Relaxed point defects in MgCrO4 (Cmcm)

Each is one defect in a periodic cell, named by the atoms that it adds and removes. Nearby atoms may have rearranged, and its site needn't be the most stable one. Unless it was free, the lattice is the bulk crystal's, which may come from another functional.

Cr in place of one Mg atom (Cr17Mg15O64, charge +3, atomic moments summing to 0.9 μB), relaxed in r2SCAN:
96
Lattice="10.969 0 0 5.4845 -8.3127 -6.3436 5.4845 8.3127 -6.3436" pbc="T T T"
O 12.231 -0.213 -11.296
O 20.682 -0.216 -11.291
Cr 13.71 -1.172 -11.173
Cr 19.201 -1.172 -11.172
O 15.071 -0.217 -11.131
O 17.842 -0.215 -11.131
O 13.656 -2.054 -9.846
O 19.253 -2.055 -9.846
O 16.456 2.049 -9.806
O 10.971 2.053 -9.796
Mg 10.969 -0.021 -9.481
Mg 16.455 0.009 -9.486
O 10.97 -2.041 -9.309
O 16.457 -2.039 -9.262
O 8.223 2.126 -9.24
O 13.717 2.126 -9.239
O 9.587 -3.928 -7.977
O 12.353 -3.927 -7.978
Cr 10.97 -2.974 -7.988
O 9.614 0.222 -7.959
O 12.325 0.222 -7.96
O 6.877 -3.928 -7.934
O 15.063 -3.925 -7.937
Cr 16.456 -2.976 -7.947
O 15.093 0.22 -7.942
O 17.815 0.222 -7.941
Cr 8.227 1.171 -7.937
Cr 13.713 1.17 -7.937
O 9.576 4.379 -7.93
O 12.359 4.377 -7.931
O 6.838 4.45 -7.887
O 15.095 4.453 -7.884
Cr 10.969 5.327 -7.925
Cr 16.453 5.388 -7.911
O 10.97 -2.042 -6.681
O 8.265 -6.179 -6.594
O 13.673 -6.177 -6.596
O 16.454 -2.047 -6.637
O 8.231 2.081 -6.61
O 13.707 2.081 -6.611
O 10.97 6.271 -6.615
O 16.455 6.503 -6.618
Mg 8.28 -4.085 -6.385
Mg 13.662 -4.083 -6.386
Mg 10.969 0.001 -6.348
Mg 16.453 0.001 -6.348
Mg 8.278 4.083 -6.308
Mg 13.66 4.084 -6.309
O 5.483 -6.503 -6.077
O 10.971 -6.27 -6.079
O 8.231 -2.081 -6.084
O 13.708 -2.08 -6.084
O 5.486 2.048 -6.059
O 8.267 6.177 -6.098
O 13.675 6.178 -6.099
O 10.97 2.043 -6.014
Cr 5.486 -5.388 -4.783
Cr 10.971 -5.327 -4.769
O 6.844 -4.453 -4.81
O 9.581 -4.377 -4.763
O 12.363 -4.378 -4.764
O 15.101 -4.449 -4.808
Cr 8.226 -1.17 -4.758
Cr 13.712 -1.17 -4.758
O 4.123 -0.22 -4.754
O 6.846 -0.221 -4.754
O 6.877 3.925 -4.758
O 15.063 3.928 -4.76
O 9.613 -0.221 -4.738
O 12.325 -0.222 -4.737
Cr 5.484 2.976 -4.748
Cr 10.97 2.974 -4.706
O 9.587 3.928 -4.716
O 12.353 3.928 -4.717
O 8.222 -2.126 -3.456
O 13.716 -2.125 -3.454
O 5.483 2.038 -3.433
O 10.97 2.041 -3.385
Mg 8.227 -4.156 -3.175
Mg 13.712 -4.156 -3.175
Mg 5.484 -0.01 -3.21
Mg 10.967 0.02 -3.215
Mg 8.227 4.157 -3.175
Mg 13.712 4.157 -3.175
O 10.968 -2.053 -2.898
O 5.484 -2.048 -2.888
O 2.687 2.056 -2.847
O 8.284 2.055 -2.848
O 4.098 0.215 -1.564
O 6.869 0.218 -1.564
Cr 2.739 1.171 -1.521
Cr 8.23 1.172 -1.522
O 1.257 0.216 -1.403
O 9.709 0.214 -1.401
Mg 5.486 0 -0.004
Cr 10.97 0 -0.004
